Relaxed structures from a DFT study of CH2NH adsorbed on Hf/N-terminated HfN(100)

They can include metastable forms and reference structures, such as a clean host or a free molecule. Learned potentials proposed many of the starting structures, and made any amorphous part.

A slab (CH3Hf40N41), relaxed in rev-vdW-DF2 with the first 40 atoms held:
85
Lattice="10.1277 0 0 0 10.1277 0 0 0 25" pbc="T T F"
N 0.01 0 6
Hf 5.074 0 6
N 3.048 1.013 6
Hf 8.112 1.013 6
Hf 1.023 2.026 6
N 6.087 2.026 6
Hf 4.061 3.038 6
N 9.125 3.038 6
N 2.035 4.051 6
Hf 7.099 4.051 6
Hf 0.01 5.064 6
N 5.074 5.064 6
Hf 3.048 6.077 6
N 8.112 6.077 6
N 1.023 7.089 6
Hf 6.087 7.089 6
N 4.061 8.102 6
Hf 9.125 8.102 6
Hf 2.035 9.115 6
N 7.099 9.115 6
Hf 0.01 0 8.265
N 5.074 0 8.265
Hf 3.048 1.013 8.265
N 8.112 1.013 8.265
N 1.023 2.026 8.265
Hf 6.087 2.026 8.265
N 4.061 3.038 8.265
Hf 9.125 3.038 8.265
Hf 2.035 4.051 8.265
N 7.099 4.051 8.265
N 0.01 5.064 8.265
Hf 5.074 5.064 8.265
N 3.048 6.077 8.265
Hf 8.112 6.077 8.265
Hf 1.023 7.089 8.265
N 6.087 7.089 8.265
Hf 4.061 8.102 8.265
N 9.125 8.102 8.265
N 2.035 9.115 8.265
Hf 7.099 9.115 8.265
Hf 5.058 0.013 10.528
Hf 8.136 0.996 10.527
Hf 1.033 1.991 10.512
Hf 4.052 3.02 10.53
Hf 7.092 4.051 10.53
Hf 0.005 5.063 10.523
N 5.07 5.059 10.548
Hf 3.055 6.078 10.524
Hf 6.097 7.09 10.53
Hf 9.137 8.127 10.528
Hf 2.024 9.151 10.512
N 0.014 0.001 10.593
N 3.044 1.011 10.595
N 6.094 2.022 10.572
N 9.131 3.033 10.562
N 2.032 4.043 10.562
N 8.119 6.084 10.555
N 1.029 7.098 10.562
N 4.055 8.108 10.562
N 7.097 9.118 10.568
Hf 6.085 2.034 12.72
N 1.012 2.072 12.719
Hf 9.121 3.053 12.704
Hf 2.038 4.067 12.702
Hf 5.078 5.068 12.707
Hf 8.11 6.07 12.708
Hf 1.026 7.08 12.703
Hf 4.072 8.086 12.704
N 2.052 9.07 12.717
Hf 7.099 9.108 12.715
N 8.12 1.016 12.835
N 9.134 8.11 12.836
Hf 3.032 1.007 12.93
N 4.053 3.034 12.857
N 7.098 4.047 12.862
N 0.011 5.063 12.852
N 3.05 6.081 12.852
N 6.095 7.093 12.861
N 5.07 10.124 12.853
Hf 0.04 0.01 13.048
N 0.664 0.215 14.986
C 2.071 0.678 15.052
H 2.135 1.626 15.635
H 2.691 10.066 15.61
H 0.234 0.064 15.901

A slab (CH3Hf40N41), relaxed in rev-vdW-DF2 with the first 40 atoms held:
85
Lattice="10.1277 0 0 0 10.1277 0 0 0 25" pbc="T T F"
N 0.01 0 6
Hf 5.074 0 6
N 3.048 1.013 6
Hf 8.112 1.013 6
Hf 1.023 2.026 6
N 6.087 2.026 6
Hf 4.061 3.038 6
N 9.125 3.038 6
N 2.035 4.051 6
Hf 7.099 4.051 6
Hf 0.01 5.064 6
N 5.074 5.064 6
Hf 3.048 6.077 6
N 8.112 6.077 6
N 1.023 7.089 6
Hf 6.087 7.089 6
N 4.061 8.102 6
Hf 9.125 8.102 6
Hf 2.035 9.115 6
N 7.099 9.115 6
Hf 0.01 0 8.265
N 5.074 0 8.265
Hf 3.048 1.013 8.265
N 8.112 1.013 8.265
N 1.023 2.026 8.265
Hf 6.087 2.026 8.265
N 4.061 3.038 8.265
Hf 9.125 3.038 8.265
Hf 2.035 4.051 8.265
N 7.099 4.051 8.265
N 0.01 5.064 8.265
Hf 5.074 5.064 8.265
N 3.048 6.077 8.265
Hf 8.112 6.077 8.265
Hf 1.023 7.089 8.265
N 6.087 7.089 8.265
Hf 4.061 8.102 8.265
N 9.125 8.102 8.265
N 2.035 9.115 8.265
Hf 7.099 9.115 8.265
Hf 5.074 0.004 10.523
Hf 8.138 1 10.528
Hf 1.006 2.002 10.527
Hf 4.061 3.046 10.53
Hf 7.1 4.041 10.53
Hf 0.023 5.08 10.528
N 5.069 5.067 10.549
Hf 3.03 6.086 10.53
Hf 6.089 7.083 10.524
Hf 9.161 8.114 10.512
Hf 2.001 9.104 10.512
N 3.043 1.006 10.562
N 6.094 2.019 10.555
N 9.129 3.04 10.568
N 2.032 4.044 10.572
N 8.119 6.082 10.563
N 1.022 7.094 10.595
N 4.053 8.106 10.562
N 7.109 9.109 10.562
N 0.012 10.124 10.594
Hf 3.063 1.016 12.704
Hf 6.08 2.028 12.708
Hf 9.119 3.038 12.715
Hf 2.045 4.052 12.72
Hf 5.078 5.06 12.707
Hf 8.097 6.066 12.704
Hf 4.077 8.1 12.702
N 9.081 8.085 12.719
N 2.082 9.125 12.718
Hf 7.09 9.111 12.703
N 8.121 1.004 12.836
N 1.026 2.017 12.835
N 4.057 3.04 12.862
N 7.103 4.043 12.861
N 0.007 5.068 12.853
N 3.044 6.085 12.856
Hf 1.018 7.104 12.931
N 6.092 7.087 12.852
N 5.074 10.127 12.852
Hf 0.021 10.098 13.048
N 0.231 9.473 14.985
C 0.698 8.067 15.054
H 10.093 7.449 15.624
H 1.651 8.01 15.63
H 0.086 9.904 15.901

A slab (CH3Hf40N41), relaxed in rev-vdW-DF2 with the first 40 atoms held:
85
Lattice="10.1277 0 0 0 10.1277 0 0 0 25" pbc="T T F"
N 0.01 0 6
Hf 5.074 0 6
N 3.048 1.013 6
Hf 8.112 1.013 6
Hf 1.023 2.026 6
N 6.087 2.026 6
Hf 4.061 3.038 6
N 9.125 3.038 6
N 2.035 4.051 6
Hf 7.099 4.051 6
Hf 0.01 5.064 6
N 5.074 5.064 6
Hf 3.048 6.077 6
N 8.112 6.077 6
N 1.023 7.089 6
Hf 6.087 7.089 6
N 4.061 8.102 6
Hf 9.125 8.102 6
Hf 2.035 9.115 6
N 7.099 9.115 6
Hf 0.01 0 8.265
N 5.074 0 8.265
Hf 3.048 1.013 8.265
N 8.112 1.013 8.265
N 1.023 2.026 8.265
Hf 6.087 2.026 8.265
N 4.061 3.038 8.265
Hf 9.125 3.038 8.265
Hf 2.035 4.051 8.265
N 7.099 4.051 8.265
N 0.01 5.064 8.265
Hf 5.074 5.064 8.265
N 3.048 6.077 8.265
Hf 8.112 6.077 8.265
Hf 1.023 7.089 8.265
N 6.087 7.089 8.265
Hf 4.061 8.102 8.265
N 9.125 8.102 8.265
N 2.035 9.115 8.265
Hf 7.099 9.115 8.265
Hf 5.061 0.015 10.535
Hf 8.136 0.999 10.541
Hf 1.021 1.993 10.521
Hf 4.047 3.018 10.537
Hf 7.082 4.046 10.524
Hf 0.006 5.07 10.513
N 5.061 5.059 10.542
Hf 3.052 6.08 10.517
Hf 6.1 7.087 10.527
Hf 9.144 8.139 10.528
Hf 2.021 9.148 10.499
N 0.009 0.003 10.607
N 3.046 1.009 10.616
N 6.092 2.023 10.569
N 9.123 3.042 10.567
N 2.031 4.048 10.562
N 8.124 6.086 10.552
N 1.025 7.099 10.567
N 4.063 8.107 10.558
N 7.096 9.114 10.568
Hf 6.069 2.035 12.721
N 0.985 2.155 12.713
Hf 9.104 3.067 12.708
Hf 2.038 4.079 12.701
Hf 5.085 5.071 12.7
Hf 8.094 6.074 12.701
Hf 1.015 7.101 12.71
Hf 4.083 8.074 12.697
N 2.08 9.036 12.679
Hf 7.115 9.113 12.719
N 4.042 3.021 12.849
N 0.005 5.077 12.835
N 3.05 6.084 12.847
N 9.114 8.097 12.789
N 5.064 0.004 12.851
Hf 2.988 0.966 12.913
N 8.137 1.01 12.858
N 7.089 4.047 12.863
N 6.096 7.099 12.862
Hf 0.116 0.015 13.031
N 1.691 0.56 14.673
H 1.357 1.438 15.088
C 0.866 9.59 15.15
H 1.426 8.668 15.381
H 0.235 9.863 16.009

A slab (CH3Hf40N41), relaxed in rev-vdW-DF2 with the first 40 atoms held:
85
Lattice="10.1277 0 0 0 10.1277 0 0 0 25" pbc="T T F"
N 0.01 0 6
Hf 5.074 0 6
N 3.048 1.013 6
Hf 8.112 1.013 6
Hf 1.023 2.026 6
N 6.087 2.026 6
Hf 4.061 3.038 6
N 9.125 3.038 6
N 2.035 4.051 6
Hf 7.099 4.051 6
Hf 0.01 5.064 6
N 5.074 5.064 6
Hf 3.048 6.077 6
N 8.112 6.077 6
N 1.023 7.089 6
Hf 6.087 7.089 6
N 4.061 8.102 6
Hf 9.125 8.102 6
Hf 2.035 9.115 6
N 7.099 9.115 6
Hf 0.01 0 8.265
N 5.074 0 8.265
Hf 3.048 1.013 8.265
N 8.112 1.013 8.265
N 1.023 2.026 8.265
Hf 6.087 2.026 8.265
N 4.061 3.038 8.265
Hf 9.125 3.038 8.265
Hf 2.035 4.051 8.265
N 7.099 4.051 8.265
N 0.01 5.064 8.265
Hf 5.074 5.064 8.265
N 3.048 6.077 8.265
Hf 8.112 6.077 8.265
Hf 1.023 7.089 8.265
N 6.087 7.089 8.265
Hf 4.061 8.102 8.265
N 9.125 8.102 8.265
N 2.035 9.115 8.265
Hf 7.099 9.115 8.265
Hf 5.072 -0.001 10.525
Hf 8.112 1.013 10.527
Hf 1.026 2.029 10.528
Hf 4.066 3.036 10.526
Hf 7.11 4.07 10.535
Hf 10.116 5.077 10.536
Hf 3.048 6.075 10.524
N 8.112 6.077 10.543
Hf 6.109 7.08 10.536
Hf 9.116 8.085 10.535
Hf 2.032 9.118 10.525
N 3.047 1.012 10.552
N 6.092 2.032 10.558
N 9.126 3.039 10.559
N 2.03 4.056 10.558
N 5.075 5.064 10.56
N 1.023 7.091 10.559
N 4.066 8.098 10.559
N 7.099 9.115 10.559
N 0.006 10.125 10.56
Hf 0.012 0.002 12.714
Hf 3.048 1.014 12.711
Hf 6.085 2.022 12.71
Hf 9.131 3.031 12.714
Hf 2.036 4.046 12.71
Hf 5.067 5.063 12.714
Hf 1.029 7.09 12.714
Hf 4.058 8.103 12.711
Hf 7.097 9.121 12.715
N 1.024 2.027 12.85
N 7.096 4.048 12.842
N 0.029 5.048 12.823
N 3.048 6.077 12.845
Hf 8.124 6.102 12.842
N 6.063 7.095 12.821
N 9.132 8.116 12.842
N 2.036 9.116 12.848
N 8.112 1.016 12.85
N 4.064 3.037 12.851
N 5.074 10.126 12.85
N 8.142 6.176 15.066
H 8.556 7.005 15.506
H 7.217 4.388 15.564
C 7.675 5.307 15.936
H 7.731 5.473 17.015
